Relaxed surfaces of As38SiGeB38 (P1)

Miller indices refer to the conventional cell with roughly a = 12.2 Å, b = 12.2 Å, c = 8.3 Å, alpha = 90.0°, beta = 90.0°, gamma = 120.0°. A slab's termination, or an adsorbate's site, needn't be the most stable one. Unless it was free, the lattice is the bulk crystal's, which may come from another functional.

A (10-1) slab (76 As, 76 B, 2 Ge and 2 Si atoms), relaxed in r2SCAN with the first 59 atoms held:
156
Lattice="12.247 0 0 -6.1221 13.4799 0 0 0 26.6243" pbc="T T F"
B 7.554 9.005 10.933
B 1.406 4.488 10.978
B 1.408 13.475 10.985
As 11.301 1.272 11.118
As 5.195 5.761 11.106
As -0.943 10.27 11.111
B 4.22 9.644 11.448
B 4.237 0.644 11.492
B -1.887 5.146 11.491
As 8.005 1.917 11.617
As 1.873 6.406 11.596
As -4.217 10.906 11.617
B 0.942 1.3 11.984
B 7.073 5.723 11.969
B 0.936 10.27 11.992
As 4.714 2.564 12.122
As -1.388 7.064 12.12
As 4.687 11.556 12.143
Ge 7.738 7.614 12.422
B 9.891 1.928 12.493
B 3.748 6.375 12.47
B -2.347 10.906 12.509
As 1.413 3.215 12.618
As 1.407 12.192 12.624
B 6.598 2.56 13.006
B 0.483 7.055 12.992
As 4.031 8.342 13.032
B 6.6 11.594 12.977
As 10.364 3.856 13.114
As -1.883 12.836 13.127
B 3.296 3.21 13.498
B -2.773 7.697 13.516
B 3.284 12.191 13.52
As 0.945 0.03 13.621
As 7.065 4.483 13.628
As 0.907 8.989 13.633
B -0.002 3.855 13.998
As 6.153 8.278 14.037
B -0.002 12.833 14.011
As 9.887 0.643 14.131
As 3.771 5.129 14.136
As -2.349 9.623 14.137
B 2.828 0.004 14.508
B 8.959 4.499 14.487
B 2.774 8.987 14.528
As 6.595 1.275 14.636
As 0.465 5.778 14.631
As 6.635 10.478 14.708
B 11.771 0.649 15.009
B 5.649 5.119 15.021
B -0.485 9.633 15.03
As 3.3 1.927 15.136
As -2.823 6.418 15.144
As 3.287 10.904 15.141
B 8.478 1.281 15.515
B 2.344 5.779 15.501
B -3.733 10.287 15.542
As -0.004 2.573 15.636
As 0.002 11.55 15.647
As 6.986 0.233 7.07
As 0.876 4.674 7.078
As 6.971 9.248 7.077
As -5.519 13.386 7.079
As 3.716 1.381 7.486
As -2.397 5.868 7.456
B 2.561 8.721 7.546
As 3.708 10.344 7.492
B -3.507 13.198 7.527
B 8.708 4.24 7.556
B 7.071 4.573 7.783
B 0.931 9.049 7.769
As 0.584 2.21 8.108
As 6.667 6.574 8.07
As 0.54 11.057 8.077
B 8.53 0.693 8.226
B 2.422 5.176 8.231
B -3.709 9.688 8.201
B 5.615 1.183 8.407
B -0.509 5.677 8.399
B 5.61 10.213 8.401
As 9.365 2.546 8.517
As 3.233 7.038 8.52
As -2.894 11.536 8.554
B 2.396 1.977 9.027
As 6.156 3.188 9.031
B 8.516 6.443 9.001
As 0.024 7.673 9.02
B 2.38 10.971 9
Si 6.155 12.098 9.122
B -0.97 2.556 9.449
B 5.161 7.033 9.435
B -0.962 11.537 9.436
As -3.235 8.342 9.602
As 2.888 3.839 9.655
As 2.877 12.838 9.654
B 8.004 3.178 10.004
B 1.868 7.698 10.002
B -4.289 12.188 10.024
As -0.502 4.49 10.099
As 5.639 8.975 10.079
As -0.492 13.469 10.103
B 4.76 3.855 10.468
B -1.367 8.353 10.455
B 4.765 12.834 10.453
As 2.344 0.647 10.616
As 8.488 5.115 10.608
As 2.337 9.654 10.6
Si 6.102 6.883 15.897
B 5.181 1.925 15.986
B -0.933 6.455 15.996
As 8.92 3.182 16.109
B 5.161 10.986 16.055
As 2.784 7.69 16.209
As -3.331 12.237 16.186
B 1.903 2.595 16.468
B 1.918 11.556 16.513
As 5.64 3.828 16.63
B 8.017 7.057 16.564
As -0.458 8.374 16.663
As 5.645 12.927 16.669
B 10.765 3.193 16.95
B -1.456 12.155 16.995
B 4.673 7.646 17.06
As 2.36 4.482 17.162
As 2.423 13.474 17.186
As -3.702 8.994 17.259
B 7.515 3.676 17.541
As -0.958 5.056 17.532
As 5.127 0.581 17.575
B -4.756 12.917 17.6
B 1.345 8.225 17.656
As 5.168 9.543 17.66
B 10.472 0.134 18.111
B 4.274 4.412 18.063
B -1.748 9.051 18.119
As 1.853 1.458 18.243
As 8.072 5.648 18.239
B 7.039 9.93 18.266
As 1.903 10.348 18.288
B 0.797 4.71 18.525
B 6.967 0.073 18.559
B 3.817 1.618 18.715
B -2.244 6.038 18.711
B 3.875 10.665 18.707
As 10.796 2.17 18.765
As 4.575 6.421 18.835
As -1.382 11.078 18.768
B 0.47 2.963 18.884
B 0.517 11.816 18.863
Ge 6.959 2.183 19.003
B 6.485 6.56 18.951
As -5.066 11.651 19.285
As 1.025 6.872 19.354
As 4.65 3.082 19.739
As -1.431 7.569 19.675
As 4.684 12.187 19.677

A (011) slab (76 As, 76 B, 2 Ge and 2 Si atoms), relaxed in r2SCAN with the first 59 atoms held:
156
Lattice="12.2471 0 0 6.1245 13.4831 0 0 0 26.6242" pbc="T T F"
B 7.555 3.864 10.942
B 13.656 8.337 10.98
B 7.527 12.833 10.973
As 5.188 0.628 11.108
As 11.302 5.137 11.107
As 5.175 9.625 11.111
B 4.218 4.512 11.449
B 10.362 0.008 11.492
B 10.36 8.981 11.495
As 1.865 1.265 11.591
As 8.026 5.783 11.625
As 14.132 10.259 11.614
B 7.079 0.588 11.968
B 13.183 5.135 11.986
B 7.067 9.65 11.98
As 10.855 1.925 12.109
As 4.7 6.428 12.131
As 10.837 10.905 12.121
B 3.74 1.235 12.472
As 7.69 2.488 12.468
B 9.9 5.77 12.507
B 16.017 10.264 12.494
As 13.658 7.056 12.62
As 7.537 11.561 12.611
B 12.725 1.92 12.993
As 4.036 3.195 13.022
B 6.599 6.465 12.969
B 12.722 10.905 12.996
As 10.365 7.699 13.128
As 16.489 12.194 13.115
B 9.472 2.564 13.51
B 3.288 7.052 13.513
B 9.419 11.553 13.496
As 13.162 3.853 13.626
As 7.068 8.375 13.605
As 13.19 12.826 13.637
B 12.247 7.694 14.007
B 6.124 12.198 13.995
As 6.135 3.198 14.08
As 9.895 4.5 14.145
As 16.014 8.982 14.128
As 9.896 13.469 14.138
B 2.78 3.854 14.523
B 8.949 8.343 14.507
B 15.083 12.841 14.492
As 0.466 0.639 14.626
As 12.72 9.619 14.632
Ge 6.659 5.406 14.719
B 11.768 4.487 15.019
B 5.65 8.986 15.007
B 11.777 13.453 15.03
As 9.419 1.277 15.143
As 3.292 5.773 15.144
As 9.421 10.265 15.132
B 2.345 0.643 15.498
B 8.521 5.148 15.547
B 14.603 9.62 15.51
As 12.244 6.412 15.644
As 6.122 10.912 15.63
As 6.745 8.26 7.048
As 6.983 4.11 7.086
As 13.128 8.545 7.055
As 6.995 12.974 7.064
As 9.845 0.682 7.5
As 3.73 5.191 7.509
B 8.741 8.077 7.496
As 9.858 9.74 7.467
B 2.596 3.581 7.569
B 14.84 12.545 7.565
B 13.201 3.956 7.792
B 13.196 12.92 7.796
As 6.651 1.45 8.056
As 12.772 5.968 8.061
Ge 6.726 10.544 8.118
B 2.405 0.012 8.218
B 8.547 4.568 8.201
B 14.654 9.015 8.22
B 11.766 0.536 8.375
B 5.64 5.075 8.42
B 11.748 9.517 8.396
As 3.222 1.879 8.524
As 9.354 6.417 8.541
As 15.492 10.865 8.53
B 8.504 1.306 9.004
As 12.273 2.553 9.024
B 14.618 5.811 9.001
B 8.553 10.313 9.019
As 12.276 11.533 9.043
Si 6.172 6.982 9.085
B 5.151 1.891 9.432
B 11.273 6.408 9.435
B 5.154 10.895 9.434
As 9.01 3.205 9.602
As 9.021 12.174 9.648
As 15.126 7.69 9.651
B 1.873 2.564 10.007
B 7.963 7.041 10.016
B 14.127 11.532 10.002
As 5.628 3.827 10.083
As 11.755 8.335 10.106
As 17.863 12.834 10.088
B 4.771 7.695 10.436
B 10.878 3.222 10.453
B 10.884 12.203 10.477
As 2.335 4.511 10.609
As 8.477 8.993 10.606
As 14.619 13.467 10.611
Si 6.117 1.729 15.882
B 11.319 1.328 15.988
B 11.303 10.25 15.986
B 5.156 5.854 16.051
As 15.039 11.515 16.123
As 2.785 2.559 16.207
As 8.918 7.088 16.178
B 14.161 6.434 16.506
B 8.03 10.936 16.46
B 8.02 1.933 16.567
As 11.784 12.145 16.625
As 11.794 3.243 16.663
As 5.63 7.79 16.668
B 16.893 11.542 16.947
B 4.689 2.528 17.032
B 10.774 7.03 16.976
As 8.49 12.824 17.15
As 14.649 8.356 17.186
As 8.569 3.874 17.266
As 17.425 13.406 17.521
B 7.491 7.796 17.574
As 11.292 8.883 17.55
B 13.603 11.926 17.58
B 13.6 3.112 17.658
As 5.167 4.423 17.667
B 10.411 12.698 18.048
B 10.522 3.937 18.132
B 4.338 8.495 18.101
As 8.12 0.481 18.208
B 7.048 4.856 18.223
As 8.004 9.799 18.225
As 14.141 5.251 18.289
B 13.064 8.544 18.524
B 6.938 13.057 18.515
B 10.041 0.904 18.733
B 3.869 5.542 18.705
B 9.983 9.925 18.657
As 4.55 1.279 18.818
As 10.865 5.977 18.773
As 16.952 10.526 18.758
B 6.425 1.117 18.906
B 12.773 6.779 18.883
B 6.621 11.303 18.867
As 1.041 1.74 19.349
As 7.17 6.545 19.264
As 13.32 10.667 19.324
As 10.844 2.439 19.69
As 4.674 7.072 19.664
As 10.839 11.375 19.678

A (01-1) slab (76 As, 76 B, 2 Ge and 2 Si atoms), relaxed in r2SCAN with the first 57 atoms held:
156
Lattice="12.2471 0 0 6.1231 13.4794 0 0 0 26.8557" pbc="T T F"
As 8.457 2.12 11.095
B 11.272 7.747 11.137
Ge 12.782 6.356 11.199
B 10.342 2.967 11.29
As 13.659 10.909 11.267
B 15.541 11.767 11.486
As 11.77 1.488 11.647
B 14.644 7.099 11.647
B 1.431 2.321 11.798
As 4.712 10.277 11.788
As 3.771 5.583 11.943
B 6.597 11.127 11.997
As 2.841 0.831 12.109
B 5.644 6.428 12.164
B 4.716 1.71 12.32
As 8.007 9.63 12.295
As 7.038 4.925 12.448
B 9.892 10.487 12.5
As 6.122 0.207 12.616
B 8.904 5.796 12.66
B 8.004 1.062 12.829
As 11.298 8.991 12.791
As 10.159 4.182 12.943
B 13.189 9.841 12.974
As 15.543 13.049 13.126
As 12.258 5.21 13.192
As 14.607 8.352 13.295
B 11.303 0.427 13.358
As 13.813 3.476 13.498
B 4.236 9.211 13.508
As 6.595 12.41 13.635
B 3.348 4.505 13.672
As 5.647 7.711 13.799
B 8.479 13.263 13.843
As 4.731 2.993 13.959
B 7.531 8.558 14.011
As 9.889 11.769 14.134
B 6.602 3.85 14.174
As 8.948 7.067 14.307
B 11.773 12.623 14.338
As 7.988 2.332 14.478
B 10.825 7.928 14.523
As 13.191 11.116 14.599
B 9.863 3.181 14.716
B 15.072 11.985 14.845
As 11.311 1.712 14.981
Si 12.244 6.591 15.036
B 14.136 7.287 15.026
As 16.488 10.492 15.142
B 13.202 2.537 15.224
As 3.295 5.786 15.311
B 6.122 11.345 15.356
As 2.365 1.047 15.498
B 5.181 6.631 15.514
As 7.534 9.846 15.645
B 4.238 1.938 15.675
As 6.589 5.132 15.808
As 7.306 12.525 7.047
As 5.465 2.404 7.197
As 6.343 7.639 7.176
As 10.748 11.314 7.244
As 9.767 6.62 7.442
As 8.881 1.792 7.57
B 9.241 12.694 7.556
B 8.236 7.974 7.748
As 14.077 10.601 7.717
B 7.296 3.153 7.832
B 3.66 3.34 7.784
As 13.069 5.946 7.865
B 12.549 11.959 7.987
Si 12.588 1.319 8.187
B 10.801 2.401 8.177
B 11.55 7.294 8.163
B 2.264 2.362 8.386
As 5.277 9.993 8.403
B 15.866 11.27 8.415
As 4.066 5.274 8.558
B 14.796 6.63 8.643
B 7.043 11.073 8.626
B 5.994 6.251 8.75
As 3.383 0.694 8.858
As 8.464 9.57 8.928
As 7.465 4.753 9.043
B 5.255 1.44 9.052
B 10.36 10.339 9.111
B 9.386 5.532 9.248
As 12.758 13.459 9.297
B 8.501 0.818 9.438
As 11.736 8.852 9.407
As 10.839 4.007 9.52
B 13.644 9.647 9.613
As 16.094 12.853 9.718
B 12.707 4.888 9.75
B 11.868 0.303 9.943
As 15.081 8.187 9.903
As 1.894 3.439 10.115
B 4.725 9.005 10.151
As 7.065 12.235 10.32
B 3.754 4.273 10.394
As 6.08 7.482 10.45
B 8.957 13.036 10.516
As 5.192 2.777 10.629
B 7.975 8.349 10.631
B 7.046 3.648 10.816
As 10.369 11.559 10.783
As 9.411 6.839 10.903
B 12.253 12.39 11.012
B 9.418 10.706 15.851
As 5.647 0.396 16.019
B 8.462 5.969 15.983
As 10.839 9.24 16.129
B 7.531 1.255 16.17
As 9.886 4.503 16.315
B 12.746 10.086 16.298
B 11.762 5.328 16.537
As 15.084 13.254 16.463
As 14.134 8.616 16.616
B 10.838 0.636 16.678
As 13.182 3.868 16.879
B 16.013 9.46 16.876
As 6.15 12.638 17.007
B 2.808 4.799 17.116
As 5.153 7.962 17.139
B 8.035 13.441 17.227
As 4.222 3.27 17.342
B 7.036 8.772 17.349
B 6.108 4.081 17.525
As 9.475 11.972 17.528
As 8.429 7.293 17.594
As 7.527 2.612 17.779
B 10.277 8.16 17.825
B 11.361 12.77 17.779
B 9.417 3.407 17.984
Ge 12.857 11.298 17.986
As 11.796 6.732 18.089
B 14.76 12.22 18.203
B 12.73 2.409 18.26
As 10.722 1.838 18.39
B 13.57 7.775 18.409
B 5.727 11.206 18.358
B 4.611 6.607 18.517
As 16.064 10.637 18.641
B 3.826 1.839 18.692
As 14.938 6.123 18.898
B 9.043 10.516 18.854
As 1.9 1.165 19.016
B 7.861 5.952 18.97
B 7.14 1.185 19.125
As 7.099 9.924 19.151
As 5.982 5.292 19.307
B 10.707 5.752 19.33
As 5.208 0.575 19.505
As 8.743 0.165 19.723
As 10.342 9.157 19.657
As 12.903 9.45 19.698
As 9.233 4.634 19.819

A (2-10) slab (76 As, 76 B, 2 Ge and 2 Si atoms), relaxed in r2SCAN with the first 72 atoms held:
156
Lattice="8.3216 0 0 0.0059 21.2127 0 0 0 27.5297" pbc="T T F"
B 0.017 3.316 11.194
As 2.1 3.265 11.181
B 5.549 10.334 11.174
As 7.631 10.33 11.153
B 2.76 17.393 11.181
As 4.825 17.392 11.182
B 2.781 8.436 11.646
As 4.862 8.431 11.649
B 8.324 15.511 11.641
B 5.509 1.372 11.669
As 2.076 15.5 11.65
As 7.56 1.512 11.804
B 0.014 6.547 12.115
As 2.092 6.533 12.122
B 5.547 13.604 12.119
As 7.628 13.623 12.103
B 2.798 20.669 12.128
As 4.868 20.653 12.14
B 5.553 4.63 12.594
As 7.634 4.657 12.604
B 2.764 11.699 12.583
As 4.835 11.702 12.572
B 0.023 18.731 12.636
As 2.093 18.762 12.598
B 0.014 9.775 13.018
B 2.763 2.725 13.074
As 4.834 2.735 13.08
As 2.094 9.792 13.063
As 7.64 16.843 13.088
B 5.555 16.86 13.063
As 2.09 0.813 13.533
B 5.567 7.883 13.526
As 7.64 7.883 13.53
B 2.777 14.959 13.532
As 4.859 14.962 13.535
B 0.01 0.809 13.586
B 2.782 5.986 14.007
As 4.859 5.986 14.004
B 0.017 13.102 13.978
As 2.099 13.056 14.009
B 5.57 20.119 14.015
As 7.643 20.107 14.01
As 7.562 11.22 14.274
B 0.002 4.066 14.476
As 2.079 4.084 14.479
B 5.511 11.156 14.456
B 2.791 18.218 14.474
As 4.867 18.218 14.48
B 2.795 9.247 14.94
As 4.865 9.227 14.937
B 5.543 2.175 14.954
As 7.625 2.176 14.97
B 0.018 16.307 14.959
As 2.095 16.318 14.951
B 2.772 0.273 15.419
As 4.853 0.269 15.416
B 0.019 7.3 15.387
As 2.089 7.342 15.413
B 5.571 14.43 15.417
As 7.641 14.422 15.426
B 5.547 5.439 15.888
As 7.632 5.421 15.871
B 2.811 12.518 15.89
As 4.879 12.54 15.884
B 0.016 19.578 15.882
As 2.094 19.578 15.886
B 2.768 3.537 16.361
As 4.848 3.54 16.36
As 0.07 10.565 16.373
Si 2.373 10.616 16.359
B 5.562 17.68 16.361
As 7.641 17.677 16.358
As 4.798 13.705 7.013
As 2.124 11.341 7.267
B 2.908 13.209 7.418
As 7.668 9.446 7.744
As 4.851 16.233 7.726
B 0.162 11.307 7.826
As 4.91 7.547 8.229
B 5.708 9.419 8.308
As 1.965 14.694 8.343
B 2.969 16.412 8.266
As 2.152 5.633 8.705
B 0.031 14.599 8.669
B 2.954 7.501 8.783
B 5.485 12.838 8.821
As 7.55 12.794 8.791
As 4.957 19.957 8.762
As 7.738 3.733 9.169
As 2.122 17.965 9.224
B 3.067 19.785 9.206
B 0.198 5.61 9.258
B 2.758 10.883 9.274
As 4.816 10.93 9.264
B 0.137 17.862 9.58
As 4.944 1.825 9.668
B 5.792 3.699 9.708
B 0.004 8.981 9.741
As 7.567 16.075 9.721
As 8.189 0.202 9.829
As 2.066 9.002 9.75
B 5.484 16.032 9.759
B 3.003 1.81 10.137
Si 2.176 0.027 10.24
B 5.559 7.077 10.225
As 7.621 7.105 10.221
B 2.782 14.119 10.302
As 4.847 14.143 10.275
B 2.79 5.162 10.708
As 4.857 5.185 10.696
As 2.068 12.225 10.696
B 8.322 12.235 10.73
B 5.502 19.299 10.698
Ge 7.574 19.258 10.711
B 0.025 1.613 16.82
As 2.098 1.627 16.835
B 5.497 8.663 16.839
As 4.797 15.787 16.795
Ge 7.519 8.445 16.907
B 2.69 15.743 16.888
B 5.588 20.942 17.237
B 2.744 6.779 17.317
As 4.801 6.79 17.303
B 0.029 13.847 17.281
As 7.692 20.932 17.291
As 2.136 13.803 17.429
B 5.704 11.65 17.503
As 2.044 4.899 17.763
B 8.309 4.867 17.769
B 2.76 19.017 17.783
As 4.84 19.046 17.753
B 2.98 9.703 17.982
As 7.615 12.081 18.108
As 7.615 2.982 18.226
B 6.116 15.378 18.187
B 5.555 2.963 18.251
B 0.02 17.212 18.251
As 4.95 9.993 18.436
As 2.118 17.105 18.351
B 0.206 7.757 18.492
B 2.797 1.033 18.711
As 4.862 1.065 18.681
B 5.707 5.901 18.867
As 2.176 8.072 18.935
As 7.82 15.202 18.939
B 0.147 20.379 19.226
As 2.179 20.364 19.215
B 2.926 3.996 19.318
As 7.679 6.128 19.386
B 5.95 19.421 19.409
As 7.678 18.522 19.733
B 0.163 2.111 19.808
As 4.886 4.289 19.804
B 5.974 21.082 19.872
As 2.135 2.383 20.263
As 7.695 0.472 20.701

A (-111) slab (76 As, 76 B, 2 Ge and 2 Si atoms), relaxed in r2SCAN with the first 57 atoms held:
156
Lattice="12.2473 0 0 -6.1214 13.4816 0 0 0 26.8549" pbc="T T F"
B 7.095 0.601 11.139
As -2.344 6.228 11.091
As 5.595 2.016 11.267
B 8.028 5.384 11.29
As -1.417 10.909 11.278
B -3.3 10.05 11.496
B 3.728 1.241 11.649
As 6.605 6.855 11.636
B 4.694 6.026 11.806
As -4.716 11.544 11.792
As 2.35 2.766 11.954
B 5.645 10.696 12
As 3.279 7.513 12.113
B 0.483 1.911 12.171
B 1.405 6.634 12.327
As 4.239 12.194 12.299
As -0.917 3.408 12.456
B 2.353 11.34 12.497
As -0.006 8.132 12.619
B 9.469 2.538 12.669
B -1.887 7.276 12.835
As 0.943 12.833 12.802
Ge 8.271 4.186 12.932
B -0.943 11.98 12.986
As -3.302 8.769 13.131
As 6.163 3.174 13.23
As -2.357 13.466 13.31
B 7.062 7.912 13.358
As 4.546 4.859 13.497
B -4.242 12.615 13.508
As 5.65 9.411 13.638
B 2.768 3.841 13.686
As 0.469 0.631 13.807
B 3.764 8.562 13.844
As 1.38 5.353 13.968
B 4.711 13.26 14.022
As 2.355 10.059 14.138
B -0.486 4.495 14.179
As 9.423 1.274 14.308
B 0.473 9.198 14.339
B 7.537 0.41 14.525
As -1.88 6.007 14.49
As -0.949 10.693 14.61
B 8.498 5.161 14.725
B -2.833 9.835 14.849
B 4.23 1.043 15.041
Si 6.111 1.742 15.034
As 7.065 6.63 14.987
As -4.245 11.331 15.146
B 5.169 5.805 15.223
As 2.823 2.552 15.321
B 6.12 10.476 15.36
B 0.936 1.71 15.521
As 3.757 7.293 15.495
B 1.883 6.41 15.684
As 4.713 11.975 15.653
As -0.472 3.213 15.808
As 4.942 9.295 7.049
As -0.227 0.708 7.179
As 0.653 5.937 7.205
As 1.504 10.515 7.254
As 8.6 1.722 7.441
As -2.769 6.535 7.585
B 3.01 9.126 7.564
B 10.129 0.367 7.747
As -1.83 11.224 7.727
B 2.457 5.001 7.787
B -1.18 5.183 7.838
As 5.299 2.403 7.893
B -0.295 9.87 7.993
B 6.821 1.052 8.168
B 7.554 5.919 8.18
Si 5.781 7.022 8.195
B 3.861 5.972 8.39
B -3.621 10.553 8.424
As -5.277 11.832 8.405
B 3.563 1.717 8.649
As 2.047 3.068 8.564
B 5.202 10.751 8.628
B 0.12 2.089 8.756
As 2.741 7.645 8.865
As 3.784 12.254 8.93
As -1.347 3.588 9.05
B 0.868 6.903 9.058
B 1.887 11.49 9.123
B 8.981 2.806 9.254
As -0.51 8.367 9.296
B -2.373 7.531 9.439
As 0.502 12.976 9.408
As 7.54 4.335 9.533
B -1.401 12.174 9.622
As -3.852 8.968 9.721
B 5.659 3.446 9.757
As 3.287 0.155 9.901
B 6.491 8.046 9.945
As 4.22 4.905 10.131
B -4.73 12.821 10.16
As 5.179 9.593 10.322
B 2.361 4.069 10.4
As 0.034 0.861 10.457
B 3.288 8.788 10.52
As 0.923 5.566 10.637
B 4.261 13.467 10.632
B -0.929 4.695 10.826
As 1.874 10.263 10.788
As 8.969 1.512 10.918
B -0.009 9.432 11.016
B 2.822 11.131 15.863
B 9.91 2.379 15.964
As 0.462 7.952 16.032
As 1.422 12.611 16.144
B -1.422 7.06 16.207
As 8.473 3.829 16.319
B -0.503 11.736 16.314
B 6.591 3.017 16.536
As -2.856 8.547 16.462
As -1.923 13.182 16.607
B 7.52 7.684 16.702
As 5.188 4.49 16.874
B -3.778 12.349 16.868
As 6.085 9.187 17.03
As 0.988 0.384 17.132
B 3.319 3.548 17.12
As 1.897 5.069 17.341
B 4.182 8.413 17.257
B 5.247 13.046 17.318
As 10.036 1.066 17.543
B 0.024 4.242 17.537
As 2.76 9.954 17.596
B 8.136 0.289 17.758
As -1.446 5.649 17.83
B 0.88 9.084 17.795
As -0.635 10.537 18.004
As 6.482 1.665 18.072
B 8.934 4.747 18.088
B -2.527 9.604 18.19
B 4.797 0.561 18.335
B 5.633 5.939 18.283
As 7.667 6.417 18.399
B 6.504 10.629 18.374
B 1.552 1.741 18.504
As -3.825 11.19 18.645
B 2.291 6.516 18.674
As 3.462 2.202 18.885
B 3.196 11.49 18.938
B 10.624 2.364 18.964
As 4.206 7.188 19.028
B -1.055 7.126 19.123
As 5.178 11.974 19.165
As 0.221 3.056 19.31
B 7.934 1.467 19.359
As 0.875 7.771 19.478
As -2.676 8.123 19.726
As -0.706 12.435 19.689
Ge 1.78 12.831 19.682
As 9.009 3.229 19.76

A (101) slab (76 As, 76 B, 2 Ge and 2 Si atoms), relaxed in r2SCAN with the first 57 atoms held:
156
Lattice="12.247 0 0 -6.1253 13.4827 0 0 0 26.8514" pbc="T T F"
B 1.886 -0.001 11.042
As 4.239 3.206 11.142
B 7.056 8.781 11.191
As -2.84 11.99 11.324
B 6.12 4.065 11.353
As 8.455 7.261 11.471
B -0.973 12.889 11.507
As 7.535 2.572 11.646
As 0.509 11.468 11.635
B -1.907 8.103 11.669
B 9.418 3.426 11.86
As -0.469 6.624 12.008
B 2.388 12.233 12.019
As 10.836 1.936 12.16
B 1.428 7.451 12.168
As 3.771 10.711 12.329
B 0.473 2.793 12.374
As 2.834 5.967 12.47
B 5.635 11.579 12.533
As 1.88 1.292 12.668
B 4.709 6.851 12.698
As 7.028 10.07 12.826
B 3.766 2.145 12.866
As 6.118 5.351 12.987
B -3.353 10.938 13.041
As 5.176 0.653 13.176
B 8.002 6.201 13.204
As -2.096 9.332 13.311
B 7.064 1.501 13.355
As 9.422 4.711 13.496
As 0.027 10.293 13.612
As 8.476 0.01 13.674
B -0.944 5.569 13.727
B 10.359 0.867 13.875
Ge 1.611 8.566 13.873
As 0.47 4.071 14.01
B 3.347 9.649 14.053
B 2.353 4.926 14.213
As 5.643 12.852 14.176
As 4.733 8.142 14.335
B 1.405 0.22 14.385
As 3.762 3.43 14.504
B 6.603 8.987 14.552
B 5.646 4.284 14.708
As -3.303 12.213 14.687
As 7.993 7.477 14.849
B -1.424 13.081 14.907
As 7.067 2.788 14.978
B -2.378 8.318 15.088
B 8.95 3.644 15.214
As -0.931 6.847 15.359
Si -0.011 11.744 15.401
B 1.883 12.433 15.397
As 10.361 2.148 15.515
B 0.947 7.676 15.602
B -0.005 3.006 15.728
As 3.297 10.926 15.682
As 3.128 13.435 7.037
As -0.976 4.645 7.058
As 2.17 8.637 7.156
As 6.536 12.365 7.319
Ge 1.272 3.778 7.496
As 5.564 7.664 7.467
B 11.142 0.243 7.623
As 4.691 2.886 7.567
B 3.211 4.302 7.795
B 4.029 9.01 7.752
As -2.416 11.676 7.795
As 8.852 7.004 7.97
B -3.924 13.04 8.057
As 8.234 2.348 8.21
B 7.323 8.333 8.221
B 6.5 3.539 8.261
As 0.996 11.049 8.383
B 10.136 3.36 8.498
B -0.623 12.344 8.471
Si -0.116 6.388 8.676
B -1.635 7.687 8.682
B 2.791 12.091 8.673
B 1.767 7.285 8.752
As 11.368 1.775 8.89
As 4.222 10.594 8.968
B 0.988 2.531 9.09
As 3.268 5.837 9.096
B 6.111 11.38 9.179
As 2.393 1.09 9.325
B 5.174 6.633 9.294
B 4.266 1.946 9.468
As 7.506 9.887 9.467
As 6.602 5.107 9.588
As 5.698 0.467 9.727
B -2.856 10.715 9.677
B 8.474 5.972 9.829
B 7.605 1.331 9.991
As -1.445 9.235 9.958
B 0.469 10.041 10.141
As 9.912 4.517 10.177
As 2.848 13.31 10.334
B -0.48 5.369 10.399
As 1.85 8.53 10.467
B 10.846 0.648 10.559
As 0.945 3.881 10.681
B 3.737 9.421 10.677
B 2.833 4.707 10.842
As 6.127 12.642 10.821
As 5.175 7.911 10.956
As 2.344 6.194 15.871
B 5.179 11.777 15.919
As 1.402 1.506 16.016
B 4.236 7.047 16.024
B 3.272 2.356 16.186
As 6.621 10.25 16.223
As 5.624 5.549 16.315
B -3.746 11.13 16.402
As 4.699 0.891 16.478
B 7.513 6.381 16.485
B 6.572 1.722 16.686
As -2.311 9.66 16.717
As 8.88 4.903 16.841
B -0.436 10.518 16.947
As 8.04 0.297 17.05
B -1.474 5.777 17.086
As 0.978 9.024 17.215
B 9.886 1.215 17.333
As -0.04 4.319 17.366
B 2.871 9.825 17.403
B 1.839 5.138 17.571
As 5.185 13.149 17.57
As 4.295 8.325 17.688
B 0.953 0.478 17.769
As 3.224 3.678 17.783
B 6.197 9.088 17.934
B 5.085 4.444 17.974
As -3.677 12.511 18.027
B -2.717 8.283 18.133
As 7.641 7.545 18.234
B -1.752 13.341 18.239
As 6.388 2.924 18.339
B 1.438 12.348 18.383
B 0.572 7.599 18.557
B 8.157 4.176 18.672
As -0.461 11.746 18.71
B -0.532 2.964 18.774
As -1.357 6.982 18.88
B 4.702 11.697 18.86
B 3.907 6.892 19.04
As 9.756 2.526 19.141
B 2.864 2.286 19.163
B 7.29 5.67 19.159
B -4.413 11.097 19.16
As 2.815 11.053 19.165
As 1.95 6.314 19.359
As 0.922 1.658 19.536
As 4.557 1.366 19.744
As 6.099 10.374 19.654
As 5.293 5.549 19.76
